Relaxed surfaces of Ca3Mg6Si3GeSn (P63)

Miller indices refer to the conventional cell with roughly a = 7.4 Å, c = 13.2 Å. A slab's termination, or an adsorbate's site, needn't be the most stable one. Unless it was free, the lattice is the bulk crystal's, which may come from another functional.

A (11-20) slab (18 Ca, 6 Ge, 36 Mg, 18 Si and 6 Sn atoms), relaxed in r2SCAN with the first 32 atoms held:
84
Lattice="12.8599 0 0 0 13.2424 0 0 0 26.1962" pbc="T T F"
Mg 10.788 1.073 11.194
Mg 8.402 12.205 11.222
Mg 10.887 5.584 11.262
Mg 8.502 7.694 11.29
Ca 0.501 3.254 11.559
Ca 8.062 3.254 11.578
Mg 0.638 12.205 12.032
Mg 0.53 7.694 12.084
Mg 3.828 7.694 12.208
Mg 3.819 12.205 12.328
Ca 4.297 3.254 12.445
Ge 2.143 1.071 13.098
Si 6.43 1.157 13.098
Si 10.717 3.289 13.098
Si 6.43 5.361 13.098
Sn 2.143 5.513 13.098
Ge 10.717 7.692 13.098
Si 6.43 7.778 13.098
Si 2.143 9.91 13.098
Si 6.43 11.982 13.098
Sn 10.717 12.134 13.098
Ca 8.563 9.875 13.751
Mg 9.041 5.584 13.868
Mg 9.032 1.073 13.988
Mg 12.329 1.073 14.112
Mg 12.222 5.584 14.164
Ca 4.798 9.875 14.619
Ca 12.359 9.875 14.637
Mg 4.358 1.073 14.907
Mg 1.973 12.205 14.935
Mg 4.457 5.584 14.974
Mg 2.072 7.694 15.002
Ca 6.843 3.131 8.037
Ca 1.819 3.244 8.029
Mg 1.806 12.751 8.004
Mg 1.974 7.092 8.132
Mg 7.044 12.068 8.547
Mg 10.154 7.841 8.61
Mg 6.858 7.863 8.616
Ca 10.841 3.253 8.677
Mg 10.145 12.114 8.723
Sn 8.558 5.529 9.154
Sn 4.261 12.114 9.205
Ge 8.565 1.034 9.304
Si 0.147 1.185 9.331
Si 0.209 5.339 9.267
Ge 4.247 7.68 9.445
Si 12.694 7.756 9.413
Si 8.518 9.924 9.408
Si 12.683 11.996 9.417
Si 4.39 3.256 9.524
Ca 2.073 9.877 9.881
Mg 2.774 1.15 10.339
Mg 2.843 5.393 10.272
Mg 5.847 1.014 10.428
Mg 5.798 5.547 10.395
Ca 5.81 9.909 10.921
Ca 11.243 9.878 10.913
Ca 1.617 3.257 15.284
Ca 7.05 3.288 15.276
Mg 7.013 7.636 15.768
Mg 7.062 12.169 15.801
Mg 10.086 7.771 15.858
Mg 10.017 12.014 15.924
Ca 10.787 3.256 16.315
Si 8.47 9.877 16.672
Si 0.166 1.135 16.784
Ge 8.613 1.059 16.751
Si 4.342 3.303 16.788
Si 0.177 5.374 16.779
Ge 4.295 7.655 16.892
Si 12.713 7.807 16.865
Si 12.651 11.96 16.93
Sn 8.599 5.493 16.991
Sn 4.302 12.15 17.043
Mg 2.715 5.493 17.473
Ca 2.019 9.874 17.519
Mg 2.706 1.22 17.586
Mg 6.002 1.241 17.58
Mg 5.816 5.446 17.65
Mg 10.886 0.471 18.065
Mg 11.053 6.13 18.192
Ca 6.017 9.752 18.159
Ca 11.041 9.865 18.168

A (11-20) slab (18 Ca, 6 Ge, 36 Mg, 18 Si and 6 Sn atoms), relaxed in r2SCAN with the first 34 atoms held:
84
Lattice="12.8599 0 0 0 13.2424 0 0 0 25.8872" pbc="T T F"
Ca 11.228 9.875 10.934
Ca 5.929 9.875 10.953
Mg 10.788 1.073 11.222
Mg 10.887 5.584 11.29
Mg 8.502 7.694 11.317
Mg 8.402 12.205 11.25
Ca 0.501 3.254 11.587
Ca 8.062 3.254 11.605
Mg 0.53 7.694 12.112
Mg 0.638 12.205 12.06
Mg 3.828 7.694 12.236
Mg 3.819 12.205 12.356
Ca 4.297 3.254 12.473
Ge 2.143 1.071 13.126
Si 6.43 1.157 13.126
Si 10.717 3.289 13.126
Si 6.43 5.361 13.126
Sn 2.143 5.513 13.126
Ge 10.717 7.692 13.126
Si 6.43 7.778 13.126
Si 2.143 9.91 13.126
Si 6.43 11.982 13.126
Sn 10.717 12.134 13.126
Ca 8.563 9.875 13.779
Mg 9.041 5.584 13.896
Mg 9.032 1.073 14.016
Mg 12.329 1.073 14.14
Mg 12.222 5.584 14.192
Ca 4.798 9.875 14.647
Ca 12.359 9.875 14.665
Mg 4.358 1.073 14.935
Mg 4.457 5.584 15.002
Mg 2.072 7.694 15.03
Mg 1.973 12.205 14.963
Mg 4.187 1.191 7.644
Mg 4.262 5.51 7.744
Mg 1.752 6.915 7.774
Mg 1.72 12.901 7.759
Ca 1.632 3.313 7.871
Ca 7.024 3.148 8.004
Mg 7.062 12.095 8.543
Mg 10.191 7.829 8.623
Mg 6.892 7.853 8.594
Ca 10.8 3.247 8.76
Mg 10.201 12.151 8.75
Sn 8.571 5.549 9.2
Ge 8.582 1.027 9.344
Sn 4.243 12.062 9.266
Si 0.071 1.199 9.357
Si 4.441 3.291 9.377
Si 0.063 5.33 9.36
Ge 4.249 7.673 9.414
Si 12.738 7.746 9.401
Si 8.544 9.933 9.375
Si 12.764 12.012 9.395
Ca 2.069 9.826 9.816
Mg 2.658 1.107 10.339
Mg 2.669 5.504 10.273
Mg 5.879 0.979 10.464
Mg 5.84 5.635 10.489
Ca 7.05 3.294 15.266
Ca 1.593 3.264 15.422
Mg 7.09 7.574 15.774
Mg 7.163 12.21 15.816
Mg 10.249 7.641 16.004
Mg 10.24 12.311 16.194
Ca 10.782 3.158 16.491
Si 0.321 0.935 16.686
Ge 8.582 1.125 16.725
Si 0.289 5.573 16.698
Si 8.652 9.882 16.715
Si 4.35 3.312 16.803
Ge 4.387 7.665 16.886
Si 12.857 7.86 16.88
Si 12.849 11.891 16.935
Sn 8.678 5.474 16.999
Sn 4.405 12.131 17.033
Mg 2.802 5.539 17.501
Mg 2.804 1.17 17.59
Mg 6.054 1.261 17.579
Mg 5.912 5.426 17.638
Ca 2.179 9.857 17.56
Ca 6.147 9.741 18.156
Ca 11.179 9.854 18.211

A (11-23) slab (24 Ca, 8 Ge, 48 Mg, 24 Si and 8 Sn atoms), relaxed in r2SCAN with the first 56 atoms held:
112
Lattice="12.8599 0 0 6.4299 17.303 0 0 0 25.1226" pbc="T T F"
Si 6.43 1.714 10.351
Sn 2.143 1.83 10.449
Si 8.573 7.585 10.438
Ge 15.003 13.344 10.431
Mg 8.502 4.663 10.469
Mg 14.832 10.548 10.48
Si 6.43 13.409 10.486
Ca 8.062 15.993 10.672
Ca 13.361 16.005 10.658
Ca 14.993 7.137 10.915
Mg 9.041 1.388 11.084
Mg 13.39 4.152 11.077
Mg 7.068 10.027 11.099
Mg 9.032 12.773 11.113
Mg 3.828 4.072 11.172
Mg 12.329 12.693 11.208
Mg 12.222 1.198 11.311
Mg 10.249 9.837 11.326
Ca 17.157 15.435 11.336
Ca 5.929 6.567 11.593
Ca 11.228 6.579 11.579
Si 12.86 9.17 11.772
Mg 17.218 12.181 11.816
Mg 4.457 0.677 11.93
Ge 10.717 3.497 11.851
Si 6.43 3.563 11.907
Sn 4.287 9.287 11.87
Si 10.717 15.041 11.859
Si 6.43 16.627 13.192
Mg 2.072 2.274 13.31
Si 2.143 5.195 13.279
Mg 8.402 8.159 13.321
Ge 8.573 10.954 13.272
Si 12.86 11.02 13.327
Sn 15.003 16.743 13.29
Ca 6.931 13.615 13.499
Ca 14.492 13.604 13.513
Ca 8.563 4.748 13.756
Mg 6.96 1.762 13.918
Mg 13.498 7.638 13.94
Mg 9.041 16.302 13.925
Mg 10.258 1.682 14.013
Mg 5.9 10.303 14.049
Mg 15.462 10.383 13.954
Mg 3.819 7.447 14.167
Ca 10.727 13.045 14.177
Mg 12.222 16.112 14.152
Ca 4.798 4.189 14.42
Ca 12.359 4.178 14.434
Si 6.43 6.781 14.613
Ge 4.287 1.108 14.693
Si 12.86 1.174 14.748
Sn 10.717 6.897 14.711
Mg 10.788 9.792 14.658
Si 17.147 12.652 14.7
Mg 17.317 15.59 14.771
Sn 8.523 4.132 7.466
Mg 15.014 7.37 7.665
Si 13.01 15.66 7.717
Ge 8.495 15.808 7.683
Ca 0.499 1.025 7.785
Ca 8.041 0.979 7.8
Si 14.983 10.065 7.814
Mg 8.247 13.184 8.016
Si 13.001 3.949 8.093
Ca 8.512 9.687 8.168
Mg 13.423 12.687 8.159
Mg 2.701 3.999 8.328
Mg 7.086 6.453 8.329
Ca 4.346 0.382 8.387
Mg 10.222 6.212 8.375
Mg 5.932 15.185 8.404
Mg 15.498 15.184 8.368
Mg 16.591 12.107 8.454
Ca 4.744 9.072 8.742
Mg 10.797 14.557 8.729
Mg 5.951 3.782 8.784
Ca 12.417 9.088 8.788
Ge 4.33 6.015 8.928
Si 12.889 6.114 8.925
Si 6.323 11.596 8.885
Sn 10.693 11.683 8.916
Si 10.725 0.073 9.049
Mg 10.73 2.902 8.971
Si 8.59 2.827 16.069
Ge 15.05 8.543 16.153
Si 6.532 8.622 16.196
Si 12.877 14.014 16.221
Mg 8.655 0.026 16.268
Mg 14.871 5.759 16.333
Ca 13.345 11.046 16.336
Ca 8.159 11.108 16.339
Sn 8.546 14.236 16.35
Mg 6.835 16.52 16.485
Ca 2.07 2.512 16.667
Mg 6.999 5.091 16.732
Mg 9.089 8.093 16.846
Mg 15.493 14.116 16.809
Mg 10.252 16.445 16.776
Mg 10.197 4.994 16.863
Ca 4.277 10.489 16.904
Mg 5.662 13.817 16.882
Mg 12.41 7.67 17.031
Si 12.809 16.189 17.028
Mg 4.553 7.166 17.149
Ca 5.954 1.791 17.268
Ca 11.266 1.882 17.314
Si 12.714 4.57 17.38
Si 10.775 10.106 17.359
Mg 10.819 12.783 17.544
Ge 17.21 16.105 17.474
Sn 4.347 4.446 17.685

A (10-12) slab (18 Ca, 6 Ge, 36 Mg, 18 Si and 6 Sn atoms), relaxed in r2SCAN with the first 34 atoms held:
84
Lattice="7.4247 0 0 0 18.4591 0 0 0 29.0094" pbc="T T F"
Mg 5.521 4.347 11.881
Ge 3.712 13.525 11.931
Sn 0 10.469 11.951
Mg 5.549 1.171 12.123
Mg 6.535 13.207 12.262
Ca 5.251 16.235 12.274
Mg 2.646 0.242 13.08
Mg 0.89 3.123 13.141
Ca 1.521 15.447 13.085
Ca 3.059 5.869 13.445
Si 3.712 8.866 13.382
Si 0 18.096 13.382
Ge 3.712 2.802 13.469
Si 0 5.887 13.477
Mg 1.904 11.984 13.522
Mg 1.066 8.582 13.996
Mg 6.411 10.91 14.627
Mg 5.588 7.652 14.953
Si 0 13.623 15.014
Ca 4.365 13.591 14.997
Sn 3.712 16.712 15.026
Si 0 1.371 15.066
Si 3.712 10.6 15.066
Mg 4.726 0.941 15.388
Ca 5.904 4.012 15.357
Mg 6.654 16.437 15.411
Ca 2.174 3.224 16.168
Mg 0.77 6.366 16.278
Ge 0 9.045 16.544
Mg 1.809 18.326 16.494
Sn 3.712 5.989 16.564
Mg 1.837 15.151 16.736
Mg 2.822 8.727 16.875
Ca 1.539 11.756 16.887
Mg 1.843 5.864 8.008
Ca 4.999 1.568 8.584
Si 3.622 4.111 8.562
Mg 4.652 7.77 8.58
Mg 6.075 4.94 8.813
Ca 6.863 10.305 8.773
Ge 7.323 7.291 8.905
Si 3.902 10.278 9.037
Mg 5.283 15.967 9.062
Mg 4.697 12.898 9.164
Si 7.328 13.152 9.457
Mg 2.65 15.198 9.948
Mg 2.096 11.89 10.25
Sn 7.368 2.712 10.295
Si 3.659 5.813 10.372
Ca 0.711 18.1 10.427
Si 3.764 18.057 10.403
Si 0.042 15.227 10.483
Mg 2.832 2.607 10.71
Ca 2.191 8.476 10.67
Mg 0.9 5.449 10.893
Ca 5.825 7.735 11.551
Mg 4.538 10.818 11.666
Mg 6.429 14.174 17.648
Ca 5.253 10.942 17.777
Mg 4.614 17.142 17.766
Si 3.672 1.324 18.065
Ca 6.788 1.427 18.112
Si 0.049 4.403 18.052
Mg 5.554 7.525 18.101
Ge 0.037 16.726 18.095
Si 3.715 13.636 18.191
Mg 4.802 4.224 18.577
Mg 2.525 6.261 19.327
Si 3.635 9.034 19.501
Ca 0.661 9.022 19.554
Si 7.303 6.196 19.69
Mg 1.328 14.636 19.703
Mg 1.865 3.063 19.753
Sn 0.062 12.139 19.842
Si 3.775 15.513 19.828
Ca 2.109 18.013 19.945
Mg 2.864 11.541 19.983
Mg 5.285 13.553 20.543
Mg 4.618 1.985 20.657
Ca 6.078 17.144 20.737
Ge 3.774 4.488 21.085
Mg 6.547 4.119 21.151
Ca 4.968 7.086 21.331
Sn 7.378 1.406 21.416

A (0001) slab (6 Ca, 2 Ge, 12 Mg, 6 Si and 2 Sn atoms), relaxed in r2SCAN with the first 9 atoms held:
28
Lattice="7.4247 0 0 -3.7123 6.4299 0 0 0 26.1904" pbc="T T F"
Ca 0.653 2.133 12.024
Ca -2.192 4.798 12.024
Ca 1.539 5.929 12.024
Si 3.712 2.143 12.059
Si 0 0 14.131
Sn 0 4.287 14.283
Mg 2.646 0.638 14.354
Mg 5.549 1.973 14.354
Mg 2.942 3.819 14.354
Sn 3.712 2.143 7.493
Si 0 0 7.551
Mg 0.859 2.401 7.952
Mg -2.063 4.485 7.952
Mg 1.204 5.974 7.952
Mg 2.694 0.561 9.789
Mg 5.592 2.053 9.789
Mg 2.851 3.816 9.789
Ge 0 4.287 9.785
Si 0 0 9.983
Mg 0.891 2.59 16.438
Mg -1.915 4.363 16.438
Mg 1.023 5.907 16.438
Si 0 0 16.598
Ge 3.712 2.143 16.564
Si 0 4.287 18.49
Ca 2.224 0.389 18.571
Ca 5.976 1.731 18.571
Ca 2.937 4.31 18.571

A (11-22) slab (24 Ca, 8 Ge, 48 Mg, 24 Si and 8 Sn atoms), relaxed in r2SCAN with the first 46 atoms held:
112
Lattice="12.8599 0 0 0 15.1818 0 0 0 28.4662" pbc="T T F"
Si 0 6.821 11.761
Sn 4.287 6.953 11.836
Si 6.43 14.411 11.761
Sn 2.143 14.544 11.836
Mg 0.53 1.761 12.018
Mg 3.828 1.7 12.126
Ca 5.929 4.23 12.073
Ca 11.228 4.239 12.057
Mg 9.041 14.229 12.542
Ca 1.632 11.502 12.643
Ca 6.931 11.51 12.627
Mg 12.222 14.085 12.8
Si 6.43 1.338 12.943
Ge 10.717 1.263 12.901
Si 0 8.929 12.943
Ge 8.573 8.854 12.901
Ca 10.727 11.077 13.399
Mg 8.402 6.117 13.472
Mg 4.457 13.689 13.507
Mg 2.602 8.42 13.679
Mg 5.9 8.36 13.787
Si 2.143 3.198 13.986
Si 4.287 10.789 13.986
Mg 0.638 5.721 14.179
Mg 3.819 5.576 14.437
Ca 8.563 2.848 14.539
Mg 10.788 7.971 14.48
Mg 2.072 0.334 14.563
Si 6.43 5.005 15
Si 0 12.596 15
Sn 10.717 5.138 15.074
Sn 8.573 12.729 15.074
Ca 4.798 2.423 15.295
Ca 12.359 2.414 15.311
Mg 6.96 15.127 15.256
Mg 10.258 15.066 15.364
Mg 2.611 12.414 15.781
Ca 0.501 9.695 15.865
Ca 8.062 9.686 15.881
Mg 5.792 12.269 16.039
Ge 2.143 7.038 16.14
Ge 4.287 14.629 16.14
Si 6.43 7.113 16.181
Si 0 14.704 16.181
Ca 4.297 9.262 16.638
Mg 1.973 4.301 16.711
Si 2.165 6.856 7.808
Mg 0.644 9.067 7.861
Mg 3.662 9.074 8.045
Mg 2.194 4.231 8.119
Ca 8.466 6.964 8.071
Sn 8.56 1.114 8.426
Sn 10.759 8.851 8.423
Si 6.181 8.782 8.748
Mg 7.129 3.543 8.901
Ca 12.364 6.128 8.863
Ca 4.821 6.202 8.851
Mg 10.242 3.29 9.019
Si 0.141 0.993 9.105
Mg 2.696 1.124 9.353
Ca 0.426 13.25 9.37
Ca 8.128 13.329 9.366
Ge 4.362 3.19 9.567
Si 0.063 3.267 9.589
Ge 2.098 10.705 9.613
Si 6.511 10.899 9.695
Mg 5.978 0.976 9.813
Ca 4.297 12.857 10.097
Mg 10.757 0.136 10.209
Mg 1.958 7.964 10.348
Mg 9.087 10.281 10.267
Mg 12.271 10.169 10.496
Si 8.606 5.122 10.602
Si 10.737 12.634 10.869
Mg 7.066 7.592 11.009
Mg 10.298 7.505 11.099
Mg 4.44 9.743 11.056
Mg 8.521 2.046 11.303
Ca 2.151 4.744 11.302
Mg 10.792 11.874 16.694
Mg 8.99 6.557 16.888
Mg 12.371 6.479 17.036
Si 8.535 1.414 17.248
Mg 7.027 3.875 17.425
Si 10.68 8.821 17.424
Mg 10.269 3.772 17.602
Mg 4.393 6.112 17.629
Ca 2.132 1.007 17.813
Mg 8.566 13.893 17.866
Si 12.852 3.115 18.213
Mg 0.34 13.034 18.177
Si 6.288 10.776 18.311
Ca 5.908 0.506 18.532
Sn 4.311 3.221 18.467
Mg 4.094 12.823 18.547
Ca 11.241 0.604 18.634
Sn 2.047 10.851 18.555
Ca 6.974 7.916 19.014
Ca 1.684 7.788 19.078
Mg 11.951 10.515 19.125
Mg 8.788 11.16 19.153
Ge 8.505 5.25 19.31
Ge 10.751 12.891 19.267
Si 0.191 5.217 19.429
Si 6.558 12.94 19.359
Mg 8.748 2.608 19.817
Ca 10.73 6.978 19.866
Mg 4.356 9.773 19.935
Mg 2.762 4.979 20.096
Mg 5.933 5.027 20.095
Si 4.341 7.144 20.198
Mg 11.429 3.447 20.529

A (11-22) slab (24 Ca, 8 Ge, 48 Mg, 24 Si and 8 Sn atoms), relaxed in r2SCAN with the first 46 atoms held:
112
Lattice="12.8599 0 0 0 15.1818 0 0 0 28.4662" pbc="T T F"
Si 0 6.821 11.761
Sn 4.287 6.953 11.836
Si 6.43 14.411 11.761
Sn 2.143 14.544 11.836
Mg 0.53 1.761 12.018
Mg 3.828 1.7 12.126
Ca 5.929 4.23 12.073
Ca 11.228 4.239 12.057
Mg 9.041 14.229 12.542
Ca 1.632 11.502 12.643
Ca 6.931 11.51 12.627
Mg 12.222 14.085 12.8
Si 6.43 1.338 12.943
Ge 10.717 1.263 12.901
Si 0 8.929 12.943
Ge 8.573 8.854 12.901
Ca 10.727 11.077 13.399
Mg 8.402 6.117 13.472
Mg 4.457 13.689 13.507
Mg 2.602 8.42 13.679
Mg 5.9 8.36 13.787
Si 2.143 3.198 13.986
Si 4.287 10.789 13.986
Mg 0.638 5.721 14.179
Mg 3.819 5.576 14.437
Ca 8.563 2.848 14.539
Mg 10.788 7.971 14.48
Mg 2.072 0.334 14.563
Si 6.43 5.005 15
Si 0 12.596 15
Sn 10.717 5.138 15.074
Sn 8.573 12.729 15.074
Ca 4.798 2.423 15.295
Ca 12.359 2.414 15.311
Mg 6.96 15.127 15.256
Mg 10.258 15.066 15.364
Mg 2.611 12.414 15.781
Ca 0.501 9.695 15.865
Ca 8.062 9.686 15.881
Mg 5.792 12.269 16.039
Ge 2.143 7.038 16.14
Ge 4.287 14.629 16.14
Si 6.43 7.113 16.181
Si 0 14.704 16.181
Ca 4.297 9.262 16.638
Mg 1.973 4.301 16.711
Si 2.166 6.864 7.807
Mg 0.64 9.072 7.86
Mg 2.189 4.233 8.116
Ca 8.47 6.95 8.08
Mg 3.662 9.079 8.052
Sn 8.553 1.119 8.429
Sn 10.753 8.851 8.423
Ca 4.817 6.198 8.848
Si 6.182 8.785 8.762
Mg 7.123 3.549 8.898
Ca 12.363 6.128 8.861
Mg 10.245 3.291 9.007
Si 0.111 1.001 9.067
Mg 2.659 1.144 9.371
Ca 0.422 13.273 9.37
Ca 8.125 13.335 9.369
Ge 4.356 3.192 9.569
Si 0.061 3.271 9.584
Ge 2.093 10.711 9.612
Si 6.5 10.906 9.692
Mg 5.971 0.982 9.814
Ca 4.288 12.867 10.1
Mg 10.754 0.141 10.208
Mg 1.954 7.969 10.349
Mg 9.077 10.275 10.265
Mg 12.265 10.179 10.494
Si 8.6 5.121 10.61
Si 10.733 12.634 10.87
Mg 7.073 7.577 11.016
Mg 10.298 7.505 11.1
Mg 4.429 9.748 11.061
Mg 8.519 2.05 11.301
Ca 2.149 4.74 11.299
Mg 10.803 11.877 16.692
Mg 8.993 6.558 16.888
Mg 12.367 6.476 17.038
Si 8.534 1.413 17.246
Mg 7.029 3.878 17.426
Si 10.665 8.841 17.433
Mg 10.269 3.773 17.603
Mg 4.394 6.11 17.629
Ca 2.132 1.011 17.808
Mg 8.581 13.886 17.87
Si 12.853 3.119 18.216
Mg 0.344 13.038 18.179
Si 6.301 10.767 18.32
Ca 5.911 0.505 18.529
Sn 4.313 3.22 18.47
Sn 2.052 10.85 18.548
Mg 4.079 12.834 18.541
Ca 11.243 0.603 18.64
Ca 6.975 7.908 19.014
Ca 1.684 7.789 19.081
Mg 11.971 10.515 19.137
Mg 8.84 11.092 19.089
Ge 8.512 5.248 19.315
Si 6.553 12.935 19.32
Ge 10.752 12.884 19.27
Si 0.185 5.222 19.434
Mg 8.744 2.601 19.814
Ca 10.732 6.991 19.871
Mg 4.357 9.771 19.935
Mg 2.759 4.977 20.094
Mg 5.934 5.021 20.099
Si 4.342 7.142 20.195
Mg 11.415 3.46 20.529

A (10-10) slab (12 Ca, 4 Ge, 24 Mg, 12 Si and 4 Sn atoms), relaxed in r2SCAN:
56
Lattice="7.4247 0 0 0 13.2424 0 0 0 26.6714" pbc="T T F"
Sn 0.028 5.495 7.826
Mg 4.656 6.018 7.897
Ca 4.551 9.914 7.923
Mg 4.804 0.561 7.953
Mg 1.636 7.816 8.03
Ge 7.421 1.066 8.132
Mg 1.611 12.169 8.088
Ca 2.105 3.171 8.299
Si 0.017 9.944 8.27
Ca 5.874 3.271 9.542
Mg 6.549 7.702 9.568
Mg 6.535 12.132 9.561
Si 3.783 7.728 9.835
Si 3.794 12.069 9.822
Si 3.622 1.227 10.244
Si 3.604 5.301 10.205
Mg 0.915 1.185 10.73
Mg 0.934 5.447 10.721
Ca 1.655 9.913 10.674
Ca 5.331 9.869 11.615
Mg 5.601 5.521 12.111
Ge 0.015 7.665 12.24
Mg 5.551 1.151 12.25
Ca 3.004 3.244 12.333
Sn 0.015 12.157 12.31
Si 7.371 3.306 12.469
Mg 2.834 7.495 12.493
Mg 2.986 12.395 12.569
Mg 0.727 5.774 14.102
Mg 0.878 0.874 14.178
Si 3.766 9.928 14.203
Ca 0.708 9.865 14.338
Ge 3.698 1.044 14.432
Sn 3.697 5.536 14.361
Mg 5.586 7.772 14.421
Mg 5.536 12.142 14.56
Ca 5.806 3.247 15.056
Mg 2.798 7.806 15.941
Ca 2.058 3.292 15.997
Mg 2.778 12.068 15.95
Si 0.09 7.848 16.427
Si 0.108 11.922 16.466
Si 7.354 1.107 16.836
Si 7.343 5.447 16.85
Mg 4.588 1.08 17.103
Mg 4.602 5.511 17.11
Ca 5.263 9.892 17.129
Si 3.695 3.323 18.402
Ca 1.607 9.792 18.373
Ge 3.716 7.687 18.54
Mg 2.076 1.195 18.642
Mg 2.101 5.548 18.584
Ca 6.586 3.292 18.749
Mg 6.333 7.182 18.718
Sn 3.684 12.117 18.845
Mg 6.481 12.639 18.775

A (10-13) slab (18 Ca, 6 Ge, 36 Mg, 18 Si and 6 Sn atoms), relaxed in r2SCAN with the first 34 atoms held:
84
Lattice="7.4247 0 0 3.7123 23.3978 0 0 0 25.9098" pbc="T T F"
Mg 9.328 18.858 10.894
Mg 1.837 3.233 11.03
Ca 5.904 10.682 11.122
Ca 8.945 22.34 11.149
Mg 1.809 6.394 11.42
Mg 5.588 14.33 11.443
Mg 6.358 2.133 11.785
Ca 2.174 9.749 11.762
Mg 6.411 17.588 11.766
Si 3.712 1.481 11.963
Si 3.712 17.198 12.136
Mg 4.602 4.946 12.413
Mg 8.195 12.808 12.489
Ge 7.425 4.567 12.671
Sn 3.712 12.382 12.695
Ca 4.365 20.143 12.658
Si 7.425 20.172 12.681
Si 3.712 7.589 13.287
Ca 6.772 7.578 13.252
Ge 7.425 15.382 13.278
Sn 3.712 23.197 13.301
Mg 2.822 15.005 13.539
Mg 6.654 22.852 13.624
Si 7.425 10.529 13.782
Si 3.712 2.848 13.955
Ca 8.963 17.972 14.148
Mg 1.014 2.364 14.186
Mg 4.779 10.129 14.327
Mg 5.616 13.557 14.533
Mg 9.261 21.33 14.669
Ca 2.192 5.381 14.761
Ca 5.233 17.039 14.788
Mg 5.521 1.093 15.059
Mg 1.876 9.029 15.083
Ca 1.273 4.142 7.624
Mg 5.525 11.675 7.999
Mg 2.741 7.673 8.237
Ca 5.975 15.15 8.239
Mg 8.963 20.221 8.178
Mg 10.235 22.991 8.293
Si 7.611 22.488 8.467
Si 7.831 6.613 8.732
Mg 8.418 10.391 8.889
Sn 7.472 17.761 8.89
Ge 3.683 10.005 9.027
Ca 4.349 1.958 9.054
Si 7.38 2.079 9.162
Mg 4.52 18.168 9.246
Sn 3.672 5.127 9.412
Si 7.37 12.851 9.626
Ca 2.978 12.977 9.619
Ge 3.737 20.708 9.671
Mg 6.486 20.372 9.793
Mg 6.567 4.605 9.992
Si 3.746 15.795 10.141
Si 7.445 8.251 10.313
Ca 5.342 23.311 10.42
Mg 4.766 7.66 10.493
Mg 8.539 15.595 10.6
Ca 5.822 4.411 15.532
Mg 2.6 12.124 15.506
Mg 6.322 20.229 15.488
Si 3.682 19.472 15.63
Si 7.372 11.95 15.778
Mg 4.571 7.433 16.046
Mg 4.754 23.195 16.099
Si 3.734 14.843 16.298
Ca 8.135 14.776 16.29
Sn 7.412 7.071 16.42
Ge 7.485 22.688 16.418
Si 7.481 2.274 16.846
Mg 6.514 9.67 16.783
Ca 3.099 2.384 16.889
Ge 3.731 9.965 16.924
Mg 2.791 17.361 17.099
Sn 7.385 17.822 17.124
Si 3.53 21.105 17.246
Si 3.556 5.299 17.445
Ca 5.093 12.498 17.677
Mg 8.48 20.355 17.654
Mg 0.967 4.707 17.753
Mg 2.368 7.657 17.857
Mg 5.507 15.899 18.024
Ca 6.065 0.092 18.222

A (10-11) slab (12 Ca, 4 Ge, 24 Mg, 12 Si and 4 Sn atoms), relaxed in r2SCAN with the first 22 atoms held:
56
Lattice="7.4247 0 0 3.7123 14.7209 0 0 0 26.1149" pbc="T T F"
Si 3.712 7.97 11.3
Ge 7.425 3.175 11.354
Mg 2.822 2.976 11.768
Ca 5.233 5.362 11.847
Ca 9.616 12.744 11.803
Mg 0.77 0.547 11.941
Sn 3.712 0.279 12.33
Si 3.712 10.144 12.355
Mg 8.438 9.837 12.796
Ca 5.886 12.25 12.821
Mg 5.616 2.209 13.347
Sn 7.425 7.171 13.294
Mg 2.942 7.031 13.746
Ca 8.078 4.198 14.245
Mg 5.521 9.164 14.182
Si 3.712 13.926 14.192
Si 3.712 4.234 14.251
Mg 2.699 1.536 14.734
Mg 8.491 13.848 14.863
Si 7.425 1.38 15.247
Ca 3.059 11.099 15.19
Si 7.425 11.126 15.215
Sn 3.735 9.89 7.333
Mg 1.555 4.634 7.946
Mg 6.538 9.457 7.958
Ca 4.337 7.002 8.429
Mg 9.655 11.934 8.485
Si 7.374 6.892 8.649
Mg 0.841 1.732 8.926
Si 3.467 2.052 9.028
Mg 6.338 4.265 9
Ca 6.697 13.866 9.371
Si 3.725 4.308 9.466
Mg 9.301 8.954 9.462
Si 3.737 13.918 9.597
Mg 4.654 11.02 9.914
Ge 7.472 10.981 10.234
Mg 5.669 1.16 10.271
Mg 6.382 8.399 10.85
Ca 1.541 5.905 10.924
Mg 5.561 6.204 15.37
Mg 8.329 8.445 15.716
Ge 3.738 8.187 16.109
Mg 5.522 13.269 16.251
Ca 5.218 3.027 16.659
Mg 2.507 5.834 16.947
Ge 3.742 0.362 17.092
Si 7.322 5.06 17.183
Mg 10.198 14.598 17.284
Ca 5.845 9.757 17.543
Mg 8.258 12.441 17.543
Ca 1.543 2.45 17.622
Si 7.571 7.299 18.076
Sn 3.62 12.063 18.341
Mg 5.125 6.288 18.354
Ca 2.42 9.072 18.617
